Relaxed structures: Fm-3m Rh(110) on F-43m SiGe(110)

2 cells of Rh(110) on 1 of SiGe(110), with [001] along [1-10]; the film is strained by +3.1% and +3.1% in the plane and −1.4% along its normal. The learned potential PET-MAD placed the film on the substrate, for up to three pairs of terminations. DFT then relaxed up to 6 Å on each side of the interface, with the rest of the substrate held and the rest of the film rigid, and the same atoms of each slab alone.

The strained slab of Fm-3m Rh(110) alone (Rh18), relaxed in r2SCAN+rVV10:
18
Lattice="3.9106 0 0 0 5.5305 0 0 0 24" pbc="T T F"
Rh 3.901 1.646 6.864
Rh 3.901 4.411 6.864
Rh 1.945 0.263 8.026
Rh 1.945 3.029 8.026
Rh 3.9 1.647 9.371
Rh 3.9 4.412 9.371
Rh 1.946 0.264 10.7
Rh 1.946 3.029 10.7
Rh 3.899 1.646 12.009
Rh 3.899 4.411 12.009
Rh 1.944 0.263 13.289
Rh 1.944 3.028 13.289
Rh 3.907 1.649 14.64
Rh 3.907 4.414 14.64
Rh 1.948 0.26 15.991
Rh 1.948 3.025 15.991
Rh 3.904 1.641 17.143
Rh 3.904 4.406 17.143
